Relaxed surfaces of NiMg4Cu4O9 (Imm2)

Miller indices refer to the conventional cell with roughly a = 27.6 Å, b = 4.1 Å, c = 3.1 Å. A slab's termination, or an adsorbate's site, needn't be the most stable one. Unless it was free, the lattice is the bulk crystal's, which may come from another functional.

A (701) slab (40 Cu, 40 Mg, 10 Ni and 90 O atoms), relaxed in r2SCAN with the first 52 atoms held:
180
Lattice="8.1173 0 0 2.0269 17.5804 0 0 0 25.9099" pbc="T T F"
O 4.057 5.486 10.877
O 8.115 5.486 10.877
Mg 4.054 15.03 10.939
Mg 8.113 15.03 10.939
O 2.029 3.493 10.995
O 6.087 3.493 10.995
O 4.054 12.93 11.332
O 8.113 12.93 11.332
Cu 2.026 12.756 11.439
Cu 6.085 12.756 11.439
Cu 4.055 10.196 12.034
Cu 8.114 10.196 12.034
O 2.028 9.996 12.151
O 6.087 9.996 12.151
Mg 2.027 7.884 12.531
Mg 6.086 7.884 12.531
O 4.057 7.723 12.626
O 8.115 7.723 12.626
O 2.024 17.35 12.823
O 6.083 17.35 12.823
O 2.028 5.703 12.905
Ni 4.057 5.692 12.92
O 6.086 5.703 12.905
Ni 8.116 5.692 12.92
O 4.055 15.358 12.948
O 8.113 15.358 12.948
Cu 4.055 17.288 13.018
Cu 8.114 17.288 13.018
Mg 2.028 3.634 13.136
Mg 6.087 3.634 13.136
Mg 2.025 15.319 13.128
Mg 6.084 15.319 13.128
Cu 4.057 1.653 13.209
Cu 8.116 1.653 13.209
O 4.057 3.581 13.314
O 8.116 3.581 13.314
O 2.026 13.29 13.295
O 6.084 13.29 13.295
O 2.029 1.588 13.432
O 6.088 1.588 13.432
Mg 4.055 13.126 13.376
Mg 8.114 13.126 13.376
O 4.055 11.025 13.769
O 8.113 11.025 13.769
Cu 2.027 10.851 13.876
Cu 6.085 10.851 13.876
Cu 4.056 8.291 14.471
Cu 8.115 8.291 14.471
O 2.029 8.091 14.589
O 6.087 8.091 14.589
Mg 2.028 5.979 14.968
Mg 6.087 5.979 14.968
O 2.028 13.462 7.336
O 6.087 13.462 7.336
Cu 4.057 13.449 7.474
Cu 8.115 13.449 7.474
Mg 2.028 11.516 7.781
O 4.057 11.469 7.767
Mg 6.086 11.516 7.781
O 8.115 11.469 7.767
O 4.053 15.232 8.031
O 8.111 15.232 8.031
Cu 2.027 15.271 8.005
Cu 6.085 15.271 8.005
O 2.028 1.623 8.053
O 6.087 1.623 8.053
Cu 2.03 3.523 8.096
Cu 6.089 3.523 8.096
O 4.057 3.604 8.074
O 8.115 3.604 8.074
O 2.027 9.45 8.081
O 6.086 9.45 8.081
Ni 4.057 9.44 8.155
Ni 8.115 9.44 8.155
Mg 4.058 1.612 8.328
Mg 8.116 1.612 8.328
Cu 4.055 5.466 8.276
Cu 8.113 5.466 8.276
Mg 2.027 7.436 8.411
O 4.056 7.409 8.373
Mg 6.086 7.436 8.411
O 8.115 7.409 8.373
O 2.026 17.148 8.41
O 6.084 17.148 8.41
Mg 4.055 17.197 8.423
Mg 8.114 17.197 8.423
O 2.028 5.431 8.467
O 6.086 5.431 8.467
Cu 4.059 12.019 9.672
Cu 8.118 12.019 9.672
O 2.029 11.771 9.781
O 6.088 11.771 9.781
O 4.056 9.582 10.201
O 8.115 9.582 10.201
Mg 2.027 9.738 10.154
Mg 6.086 9.738 10.154
O 4.056 1.647 10.427
O 8.115 1.647 10.427
Ni 4.057 7.538 10.508
Ni 8.115 7.538 10.508
O 2.027 7.592 10.477
O 6.086 7.592 10.477
O 4.055 17.227 10.468
O 8.113 17.227 10.468
Cu 2.029 1.581 10.623
Cu 6.087 1.581 10.623
Mg 2.025 17.12 10.647
Mg 6.084 17.12 10.647
Mg 2.027 5.495 10.734
Mg 6.086 5.495 10.734
Cu 4.056 3.542 10.755
Cu 8.115 3.542 10.755
O 2.025 15.125 10.913
O 6.084 15.125 10.913
O 4.057 5.898 14.991
O 8.116 5.898 14.991
O 2.025 15.429 15.258
O 6.084 15.429 15.258
O 2.028 3.849 15.353
O 6.086 3.849 15.353
Ni 4.057 3.88 15.357
Ni 8.116 3.88 15.357
O 4.055 13.41 15.408
O 8.114 13.41 15.408
Mg 2.028 1.739 15.503
Mg 6.086 1.739 15.503
Cu 4.056 15.371 15.461
Cu 8.114 15.37 15.461
Mg 2.026 13.456 15.584
Mg 6.085 13.456 15.584
Cu 2.024 17.329 15.603
Cu 6.083 17.329 15.603
O 4.057 1.681 15.68
O 8.115 1.681 15.68
Mg 4.055 11.304 15.796
Mg 8.114 11.304 15.796
O 2.026 11.399 15.767
O 6.085 11.399 15.767
O 4.056 17.261 15.776
O 8.114 17.261 15.776
O 4.054 9.243 16.157
O 8.113 9.243 16.157
Cu 2.023 9.02 16.25
Cu 6.082 9.02 16.25
Mg 2.027 3.838 17.425
Mg 6.086 3.838 17.425
O 4.056 3.882 17.47
O 8.115 3.882 17.47
Ni 4.057 1.816 17.684
Ni 8.116 1.816 17.684
O 2.027 1.851 17.665
O 6.086 1.851 17.665
O 2.026 13.532 17.795
O 6.085 13.532 17.795
O 2.03 5.757 17.947
O 6.089 5.756 17.947
Mg 2.026 11.532 17.868
O 4.056 11.525 17.92
Mg 6.085 11.532 17.868
O 8.114 11.525 17.92
Mg 4.054 17.409 17.871
Mg 8.113 17.409 17.871
Cu 4.056 5.722 17.987
Cu 8.114 5.722 17.987
Cu 4.057 13.504 17.985
Cu 8.116 13.504 17.985
Cu 2.022 15.474 18.137
Cu 6.08 15.474 18.137
O 2.024 17.396 18.132
O 6.083 17.396 18.132
Mg 4.055 9.434 18.163
Mg 8.114 9.434 18.163
O 2.026 9.501 18.201
O 6.085 9.501 18.201
O 4.055 15.383 18.167
O 8.114 15.383 18.167
Cu 2.026 7.544 18.474
Cu 6.085 7.544 18.474
O 4.055 7.522 18.639
O 8.113 7.522 18.639

A (100) slab (8 Cu, 8 Mg, 2 Ni and 18 O atoms), relaxed in r2SCAN:
36
Lattice="5.1034 0 0 1.3532 4.9196 0 0 0 26.7565" pbc="T T F"
O 3.41 2.22 7.206
O 1.535 4.68 7.206
Mg 1.916 0.832 7.394
Mg 5.144 3.292 7.394
O 0.984 2.053 8.629
O 4.213 4.513 8.629
Cu 4.544 0.733 8.662
Cu 2.669 3.193 8.662
Cu 2.361 0.251 10.392
Cu 5.589 2.711 10.392
O 4.091 1.331 10.466
O 2.216 3.79 10.466
Mg 5.06 0.059 11.88
Mg 3.184 2.519 11.88
O 1.676 1.15 11.959
O 4.904 3.61 11.959
O 4.18 1.213 13.378
Ni 0.7 2.43 13.378
O 2.305 3.672 13.378
Ni 3.929 4.89 13.378
O 1.676 1.15 14.798
O 4.904 3.61 14.798
Mg 5.06 0.059 14.876
Mg 3.184 2.519 14.876
O 4.091 1.331 16.29
O 2.216 3.79 16.29
Cu 2.361 0.251 16.365
Cu 5.589 2.711 16.365
Cu 4.544 0.733 18.095
O 0.984 2.053 18.128
Cu 2.669 3.193 18.095
O 4.213 4.513 18.128
Mg 1.916 0.832 19.362
Mg 5.144 3.292 19.362
O 3.41 2.22 19.55
O 1.535 4.68 19.55

A (701) slab (40 Cu, 40 Mg, 10 Ni and 90 O atoms, net moment 0.8 μB), relaxed in r2SCAN with the first 62 atoms held:
180
Lattice="8.1173 0 0 2.0269 17.5804 0 0 0 26.5053" pbc="T T F"
O 2.029 1.588 10.995
O 6.088 1.588 10.995
O 4.055 11.025 11.332
O 8.113 11.025 11.332
Cu 2.027 10.851 11.439
Cu 6.085 10.851 11.439
Cu 4.056 8.291 12.034
Cu 8.115 8.291 12.034
O 2.029 8.091 12.151
O 6.087 8.091 12.151
Mg 2.028 5.979 12.531
Mg 6.087 5.979 12.531
O 4.057 5.819 12.626
O 8.116 5.819 12.626
O 2.025 15.445 12.823
O 6.084 15.445 12.823
O 2.028 3.798 12.905
Ni 4.058 3.787 12.92
O 6.087 3.798 12.905
Ni 8.117 3.787 12.92
O 4.055 13.453 12.948
O 8.114 13.453 12.948
Cu 4.056 15.384 13.018
Cu 8.114 15.384 13.018
Mg 2.029 1.73 13.136
Mg 6.087 1.73 13.136
Mg 2.026 13.415 13.128
Mg 6.085 13.415 13.128
Cu 2.026 17.329 13.209
Cu 6.084 17.329 13.209
O 4.058 1.677 13.314
O 8.117 1.677 13.314
O 2.026 11.386 13.295
O 6.085 11.386 13.295
Mg 4.056 11.221 13.376
Mg 8.114 11.221 13.376
O 4.057 17.264 13.432
O 8.116 17.264 13.432
O 4.055 9.121 13.769
O 8.114 9.121 13.769
Cu 2.027 8.947 13.876
Cu 6.086 8.947 13.876
Cu 4.057 6.387 14.471
Cu 8.116 6.387 14.471
O 2.029 6.186 14.589
O 6.088 6.186 14.589
Mg 2.029 4.075 14.968
Mg 6.087 4.075 14.968
O 4.058 3.914 15.063
O 8.117 3.914 15.063
O 2.029 1.894 15.342
O 6.088 1.894 15.342
O 2.026 13.541 15.26
O 6.084 13.541 15.26
Ni 4.059 1.883 15.357
Ni 8.117 1.883 15.357
O 4.056 11.549 15.385
O 8.115 11.549 15.385
Cu 4.056 13.479 15.455
Cu 8.115 13.479 15.455
Mg 2.027 11.51 15.565
Mg 6.085 11.51 15.565
O 2.268 11.629 7.535
O 5.846 11.608 7.461
Cu 4.061 11.573 7.638
O 4.055 9.604 7.748
Mg 1.962 9.685 7.78
Mg 6.155 9.684 7.774
O 8.117 9.451 7.868
Cu 2.034 1.588 8.096
Cu 6.092 1.591 8.101
O 4.059 1.67 8.088
O 8.12 1.672 8.084
O 2.06 7.541 8.092
O 6.056 7.542 8.091
O 4.061 17.257 8.066
O 8.119 17.267 8.081
Ni 4.058 7.548 8.155
Ni 8.117 7.536 8.178
Cu 4.058 3.542 8.266
Cu 8.117 3.543 8.264
Cu 6.2 13.241 8.317
Mg 6.094 17.247 8.346
Mg 2.026 17.252 8.349
Mg 2.03 5.532 8.4
O 4.058 5.486 8.379
Mg 6.087 5.533 8.4
O 8.117 5.483 8.376
O 2.035 3.508 8.459
O 6.085 3.51 8.46
O 4.089 13.21 8.508
O 2.023 15.208 8.504
Mg 4.056 15.238 8.471
O 6.101 15.197 8.49
Mg 8.125 15.236 8.528
Cu 1.93 13.189 8.55
O 8.1 13.223 8.706
Cu 8.116 10.198 9.621
Cu 4.06 10.075 9.686
O 2.04 9.872 9.798
O 6.079 9.874 9.793
Mg 2.02 7.848 10.141
Mg 6.095 7.851 10.14
O 8.116 7.633 10.232
O 4.057 7.666 10.212
Ni 4.058 5.636 10.489
Ni 8.116 5.629 10.496
O 2.033 5.673 10.481
O 6.082 5.673 10.481
O 4.058 15.349 10.519
O 2.036 17.346 10.456
O 6.077 17.338 10.451
O 8.117 15.392 10.573
Cu 4.06 17.272 10.619
Cu 8.114 17.286 10.645
Cu 4.055 1.647 10.736
Cu 8.119 1.651 10.741
Mg 2.029 3.589 10.696
Mg 6.088 3.588 10.695
Mg 6.087 15.243 10.693
Mg 2.029 15.273 10.685
Mg 4.089 13.135 10.821
Mg 8.076 13.13 10.801
O 2.037 13.237 10.767
O 4.058 3.586 10.863
O 8.117 3.587 10.853
O 6.074 13.249 10.952
Mg 4.055 17.377 15.503
Mg 8.116 17.378 15.503
Cu 2.026 15.418 15.606
Cu 6.086 15.42 15.604
O 2.027 17.343 15.697
O 6.085 17.353 15.699
Mg 4.058 9.388 15.791
Mg 8.116 9.37 15.793
O 2.03 9.472 15.778
O 6.086 9.483 15.781
O 4.061 15.354 15.79
O 8.113 15.354 15.792
O 4.119 7.329 16.186
O 8.068 7.311 16.176
Cu 2.01 7.055 16.291
Cu 6.107 7.121 16.268
Cu 4.046 5.034 16.6
Mg 2.02 1.872 17.45
Mg 6.096 1.873 17.449
O 8.116 1.915 17.516
O 4.058 1.857 17.578
Ni 2.027 17.435 17.71
Ni 6.086 17.422 17.718
O 4.052 17.475 17.68
O 8.118 17.476 17.681
O 2.029 11.587 17.796
O 6.087 11.59 17.8
Mg 2.022 9.585 17.869
O 4.058 9.585 17.931
Mg 6.095 9.594 17.877
O 8.118 9.579 17.923
Mg 4.054 15.458 17.88
Mg 8.117 15.458 17.881
Cu 4.058 11.567 17.984
Cu 8.119 11.564 17.979
Cu 2.024 13.525 18.139
Cu 6.084 13.525 18.139
O 2.027 15.446 18.148
Cu 8.115 3.683 18.229
Mg 4.057 7.537 18.199
Mg 8.12 7.478 18.186
O 4.057 13.44 18.179
O 8.118 13.439 18.177
O 6.085 15.446 18.151
O 2.026 3.679 18.329
O 6.092 3.689 18.317
O 2.03 7.524 18.264
O 6.089 7.534 18.261
Cu 4.055 3.549 18.429
O 4.07 5.539 18.507
Cu 1.989 5.554 18.488
Cu 6.129 5.562 18.494
O 8.108 5.547 18.702

A (301) slab (32 Cu, 32 Mg, 8 Ni and 72 O atoms), relaxed in r2SCAN with the first 64 atoms held:
144
Lattice="8.1173 0 0 2.0283 14.6084 0 0 0 28.0316" pbc="T T F"
Cu 4.06 0.992 11.785
Cu 8.118 0.992 11.785
O 2.03 4.33 11.942
O 6.088 4.33 11.942
O 2.032 0.843 11.963
O 6.091 0.843 11.963
Mg 4.059 4.202 12.073
Mg 8.118 4.202 12.073
Mg 4.06 10.765 12.081
Mg 8.118 10.765 12.081
O 2.03 10.775 12.267
O 6.089 10.775 12.267
Cu 2.03 8.922 12.811
Cu 6.089 8.922 12.811
O 4.061 8.935 13.042
O 8.12 8.935 13.042
Mg 4.06 13.587 13.026
Mg 8.118 13.587 13.026
O 4.059 2.353 13.144
O 8.118 2.353 13.144
O 2.029 7.018 13.075
O 6.088 7.018 13.075
O 2.03 13.467 13.169
O 6.089 13.467 13.169
Cu 2.031 2.225 13.303
Cu 6.089 2.225 13.303
Cu 4.06 7.024 13.28
Cu 8.118 7.024 13.28
O 4.059 5.181 13.858
O 8.118 5.181 13.858
Mg 2.03 5.205 14.04
Mg 6.089 5.205 14.04
Ni 2.031 11.65 14.123
O 4.06 11.656 14.106
Ni 6.09 11.65 14.123
O 8.119 11.656 14.106
Cu 0.002 0.01 14.718
Cu 4.06 0.01 14.718
O 2.031 3.348 14.875
O 6.089 3.348 14.875
O 4.061 14.469 14.896
O 8.12 14.469 14.896
Mg 4.06 3.22 15.006
Mg 8.118 3.22 15.006
Mg 4.06 9.783 15.013
Mg 8.119 9.783 15.013
O 2.031 9.792 15.199
O 6.09 9.792 15.199
Cu 2.031 7.94 15.743
Cu 6.089 7.94 15.743
O 2.03 6.035 16.008
O 6.089 6.035 16.008
O 4.062 7.952 15.975
O 8.12 7.952 15.975
Mg 4.06 12.605 15.959
Mg 8.119 12.605 15.959
O 4.06 1.371 16.077
O 8.118 1.371 16.077
O 2.031 12.485 16.101
O 6.09 12.485 16.101
Cu 2.032 1.242 16.236
Cu 6.09 1.242 16.236
Cu 4.061 6.042 16.212
Cu 8.119 6.042 16.212
O 4.058 0.712 7.319
O 8.117 0.712 7.319
Mg 2.029 0.651 7.388
Mg 6.087 0.651 7.388
O 4.058 13.531 8.338
O 8.116 13.531 8.338
Ni 2.028 13.573 8.397
Ni 6.087 13.573 8.397
Cu 4.055 1.931 8.842
Cu 8.114 1.931 8.842
O 2.029 1.794 9.004
O 6.087 1.794 9.004
O 2.029 11.729 9.272
O 6.087 11.729 9.272
Mg 4.058 11.766 9.303
Mg 8.117 11.766 9.303
Cu 2.027 9.86 9.814
Cu 6.086 9.86 9.814
O 4.059 9.907 10.019
O 8.117 9.907 10.019
O 2.029 8.041 10.234
O 6.088 8.041 10.234
Mg 4.058 14.554 10.176
Mg 8.117 14.554 10.176
O 4.059 3.066 10.334
O 8.118 3.066 10.334
Cu 4.062 7.974 10.323
Cu 8.12 7.974 10.323
O 2.029 14.397 10.263
O 6.088 14.397 10.263
Cu 2.034 3.144 10.414
Cu 6.093 3.144 10.414
O 4.059 6.193 10.965
O 8.118 6.193 10.965
Mg 2.03 6.248 11.157
Mg 6.089 6.248 11.157
Ni 2.03 12.591 11.228
O 4.059 12.628 11.186
Ni 6.088 12.591 11.228
O 8.118 12.628 11.186
O 4.061 4.186 16.806
O 8.119 4.186 16.806
O 4.061 10.654 16.931
O 8.119 10.654 16.931
Mg 2.032 4.288 16.991
Mg 6.09 4.288 16.991
Ni 2.032 10.638 17.013
Ni 6.09 10.638 17.013
Cu 2.027 13.669 17.64
Cu 6.086 13.669 17.64
O 4.061 13.744 17.706
O 8.119 13.744 17.706
O 2.032 2.425 17.823
O 6.091 2.425 17.823
Mg 4.061 2.295 17.88
Mg 8.12 2.295 17.88
Mg 4.061 8.838 17.864
Mg 8.119 8.838 17.864
O 2.031 8.898 18.113
O 6.09 8.898 18.113
Cu 2.028 7.08 18.74
Cu 6.087 7.08 18.74
O 4.062 7.007 18.813
O 8.121 7.007 18.813
O 4.063 0.42 19.044
O 8.121 0.42 19.044
O 2.033 5.121 19.027
O 6.092 5.121 19.027
Cu 2.036 0.286 19.193
Cu 6.094 0.286 19.193
Cu 4.064 5.167 19.212
Cu 8.123 5.167 19.212
Mg 2.033 3.239 19.733
Mg 6.092 3.239 19.733
O 4.062 3.275 19.785
O 8.121 3.275 19.785
Mg 4.063 1.484 20.703
Mg 8.121 1.484 20.703
O 2.033 1.459 20.772
O 6.092 1.459 20.772

A (501) slab (32 Cu, 32 Mg, 8 Ni and 72 O atoms), relaxed in r2SCAN with the first 58 atoms held:
144
Lattice="8.1173 0 0 -2.0311 15.8642 0 0 0 25.9988" pbc="T T F"
Mg 2.028 5.104 10.707
Mg 6.087 5.104 10.707
O -0.001 4.96 10.825
O 4.057 4.96 10.825
Ni -0.001 2.998 11.428
O 2.028 3.007 11.412
Ni 4.058 2.998 11.428
O 6.087 3.007 11.412
O -0.003 8.399 11.447
O 4.055 8.399 11.447
Cu 2.027 8.243 11.58
Cu 6.086 8.243 11.58
Mg 2.029 0.998 11.957
Mg 6.087 0.998 11.957
O -0.001 0.973 12.142
O 4.058 0.973 12.142
O 2.026 12.995 12.242
O 6.084 12.995 12.242
Cu 2.027 14.916 12.334
Cu 6.085 14.916 12.334
Cu -0.002 12.964 12.444
Cu 4.056 12.964 12.444
Cu -0.002 5.805 12.561
Cu 4.057 5.805 12.561
O -0.001 14.886 12.564
O 4.058 14.886 12.564
O 2.029 5.625 12.708
O 6.088 5.625 12.708
O -0.003 11.046 12.672
O 4.056 11.046 12.672
Mg 2.027 11.035 12.855
Mg 6.085 11.035 12.855
O 2.027 9.056 13.332
O 6.086 9.056 13.332
Mg 2.029 3.597 13.408
Mg 6.087 3.597 13.408
Mg -0.002 8.906 13.437
Mg 4.056 8.906 13.437
O -0.001 3.452 13.526
O 4.058 3.452 13.526
Ni 0 1.49 14.128
O 2.029 1.499 14.112
Ni 4.059 1.49 14.128
O 6.088 1.499 14.112
O -0.003 6.891 14.148
O 4.056 6.891 14.148
Cu 2.028 6.735 14.281
Cu 6.087 6.735 14.281
Mg -0.002 15.354 14.658
Mg 4.057 15.354 14.658
O 2.028 15.329 14.843
O 6.086 15.329 14.843
O 2.026 11.488 14.943
O 6.085 11.488 14.943
Cu 2.027 13.409 15.035
Cu 6.086 13.409 15.035
Cu -0.002 11.457 15.145
Cu 4.057 11.457 15.145
O 2.028 8.343 7.365
O 6.086 8.343 7.365
Cu 0.001 8.373 7.405
Cu 4.06 8.373 7.405
O -0.002 6.37 8.121
O 4.057 6.37 8.121
Mg 2.028 6.455 8.109
Mg 6.087 6.455 8.109
O 2.028 4.471 8.746
O 6.086 4.471 8.746
O -0.008 9.744 8.703
O 4.05 9.744 8.703
Ni -0.001 4.478 8.818
Ni 4.057 4.478 8.818
Cu 2.026 9.664 8.801
Cu 6.085 9.664 8.801
O -0.001 2.513 9.361
Mg 2.028 2.541 9.386
O 4.057 2.513 9.361
Mg 6.087 2.541 9.386
Cu -0.003 0.578 9.56
Cu 4.055 0.578 9.56
O 2.026 14.577 9.643
O 6.085 14.577 9.643
Cu 0 14.499 9.707
Cu 4.059 14.499 9.707
O 2.028 0.579 9.759
O 6.087 0.579 9.759
Cu -0.001 7.318 9.876
Cu 4.057 7.318 9.876
O 2.029 7.071 10.048
O 6.087 7.071 10.048
O -0.002 12.632 10.017
O 4.056 12.632 10.017
Mg 2.027 12.649 10.189
Mg 6.086 12.649 10.189
O 2.027 10.616 10.483
O 6.085 10.616 10.483
Mg -0.003 10.568 10.589
Mg 4.056 10.568 10.589
O 0 13.374 15.21
O 4.058 13.374 15.21
Cu -0.002 4.11 15.413
Cu 4.057 4.11 15.413
O -0.002 9.511 15.39
O 4.057 9.511 15.39
O 2.031 4.058 15.527
O 6.089 4.058 15.527
Mg 2.028 9.584 15.574
Mg 6.086 9.584 15.574
Mg 2.029 1.967 16.111
Mg 6.088 1.967 16.111
Mg -0.001 7.443 16.097
Mg 4.057 7.443 16.097
O 2.028 7.57 16.054
O 6.087 7.57 16.054
O 0 1.963 16.188
O 4.059 1.963 16.188
O 2.029 0.006 16.737
O 6.088 0.006 16.737
Ni 0 0 16.767
Ni 4.059 0 16.767
O 0 5.399 16.923
O 4.058 5.399 16.923
Cu 2.029 5.219 17.047
Cu 6.087 5.219 17.047
Mg -0.002 13.895 17.26
Mg 4.057 13.895 17.26
O 2.027 13.914 17.517
O 6.086 13.914 17.517
O 2.029 10.027 17.723
O 6.088 10.027 17.723
Cu 2.024 12.012 17.8
Cu 6.083 12.012 17.8
Cu 0.002 10.044 17.911
Cu 4.06 10.044 17.911
O -0.001 11.926 17.854
O 4.058 11.926 17.854
O -0.001 8.079 18.138
Mg 2.029 8.059 18.084
O 4.058 8.079 18.138
Mg 6.087 8.059 18.084
Mg -0.001 6.163 18.738
Mg 4.058 6.163 18.738
O 2.029 6.13 18.791
O 6.088 6.13 18.791

A (010) slab with OH added as an adsorbate (32 Cu, 1 H, 32 Mg, 8 Ni and 73 O atoms, net moment 1.3 μB), relaxed in r2SCAN with the first 72 atoms held:
146
Lattice="6.186 0 0 0 27.7042 0 0 0 20.4107" pbc="T T F"
O 1.688 13.852 5.775
O 4.781 13.852 5.775
Ni 0.226 0 5.932
Ni 3.319 0 5.932
O 1.838 1.352 5.917
O 4.931 1.352 5.917
Mg 1.768 6.173 5.934
Mg 4.861 6.173 5.934
O 0.122 7.595 5.878
O 3.215 7.595 5.878
Cu 2.321 9.232 5.945
Cu 5.414 9.232 5.945
O 1.605 10.965 5.914
O 4.698 10.965 5.914
Mg 0.081 12.364 5.883
Mg 3.174 12.364 5.883
Mg 0.081 15.34 5.883
Mg 3.174 15.34 5.883
O 1.605 16.74 5.914
O 4.698 16.74 5.914
Cu 2.321 18.472 5.945
Cu 5.414 18.472 5.945
O 0.122 20.109 5.878
O 3.215 20.109 5.878
Mg 1.768 21.531 5.934
Mg 4.861 21.531 5.934
O 1.838 26.353 5.917
O 4.931 26.353 5.917
Cu 2.63 3.034 5.974
Cu 5.723 3.034 5.974
O 0.268 4.757 5.959
O 3.361 4.757 5.959
O 0.268 22.947 5.959
O 3.361 22.947 5.959
Cu 2.63 24.67 5.974
Cu 5.723 24.67 5.974
Cu 0.554 4.687 7.938
Cu 3.647 4.687 7.938
Mg 0.324 7.704 7.935
Mg 3.417 7.704 7.935
Cu 1.314 10.886 7.891
Cu 4.407 10.886 7.891
O 0.23 12.472 7.896
O 3.323 12.472 7.896
Ni 1.718 13.852 7.864
Ni 4.811 13.852 7.864
O 0.23 15.233 7.896
O 3.323 15.233 7.896
Cu 1.314 16.818 7.891
Cu 4.407 16.818 7.891
Mg 0.324 20 7.935
Mg 3.417 20 7.935
Cu 0.554 23.017 7.938
Cu 3.647 23.017 7.938
O 0.139 0 7.981
O 3.232 0 7.981
Mg 1.575 1.463 7.966
Mg 4.668 1.463 7.966
O 3.035 2.878 8.004
O 6.128 2.878 8.004
O 1.687 6.234 7.957
O 4.78 6.234 7.957
O 1.957 9.094 7.976
O 5.05 9.094 7.976
O 1.957 18.61 7.976
O 5.05 18.61 7.976
O 1.687 21.47 7.957
O 4.78 21.47 7.957
O 3.035 24.826 8.004
O 6.128 24.826 8.004
Mg 1.575 26.241 7.966
Mg 4.668 26.241 7.966
O 1.537 11.008 9.836
O 4.53 16.765 9.793
O 0.418 4.747 9.943
O 3.51 4.753 9.943
O 4.61 10.977 9.883
Mg 3.139 12.365 9.884
O 4.743 13.897 9.875
Mg 6.139 15.369 9.937
O 1.466 16.719 9.913
O 0.425 22.947 9.946
O 3.516 22.947 9.945
O 1.768 1.376 10.004
O 4.859 1.373 10.003
Cu 2.852 2.963 10.004
Cu 5.945 2.957 10.003
Mg 4.975 6.139 9.977
Mg 1.874 6.153 9.979
O 0.144 7.613 9.966
O 3.225 7.635 9.96
Cu 2.1 9.216 10.011
Cu 5.21 9.167 9.99
Mg 0.015 12.337 9.962
Mg 3.077 15.34 10.005
Cu 2.13 18.528 9.982
Cu 5.189 18.531 9.983
O 0.156 20.077 9.963
O 3.251 20.081 9.961
Mg 1.887 21.554 9.981
Mg 4.984 21.558 9.978
Cu 2.857 24.739 10.004
Cu 5.951 24.738 10.005
O 1.767 26.32 10.004
O 4.861 26.319 10.005
Ni 0.164 27.7 10.037
Ni 3.257 27.701 10.037
O 1.653 13.801 10.162
Cu 4.278 10.858 11.942
O 3.544 12.62 11.899
Ni 4.773 14.052 11.94
Cu 1.073 16.939 11.907
Mg 1.617 1.48 12.016
Mg 4.709 1.482 12.016
O 0.045 2.874 11.982
O 3.14 2.884 11.983
Cu 0.79 4.595 11.97
Cu 3.878 4.611 11.975
O 1.684 6.215 12.033
O 4.789 6.24 12.036
Mg 3.353 7.638 11.975
Mg 0.234 7.659 11.986
O 1.855 8.961 11.995
O 4.908 9.101 11.957
O 6.095 12.782 11.972
Ni 1.709 13.057 11.998
O 3.383 15.303 12.022
O 5.942 15.615 12.001
O 1.896 18.599 11.962
O 4.976 18.631 11.981
Mg 0.259 20.038 11.98
Mg 3.363 20.029 11.984
O 1.702 21.446 12.04
O 4.793 21.458 12.035
Cu 0.797 23.08 11.976
Cu 3.89 23.088 11.974
O 0.053 24.806 11.985
O 3.145 24.811 11.984
Mg 1.62 26.211 12.018
Mg 4.714 26.212 12.017
Cu 4.367 16.865 12.093
O 0.133 27.694 12.126
O 3.225 27.699 12.126
Cu 1.82 10.555 12.779
O 1.701 12.188 13.646
H 0.772 12.288 13.9
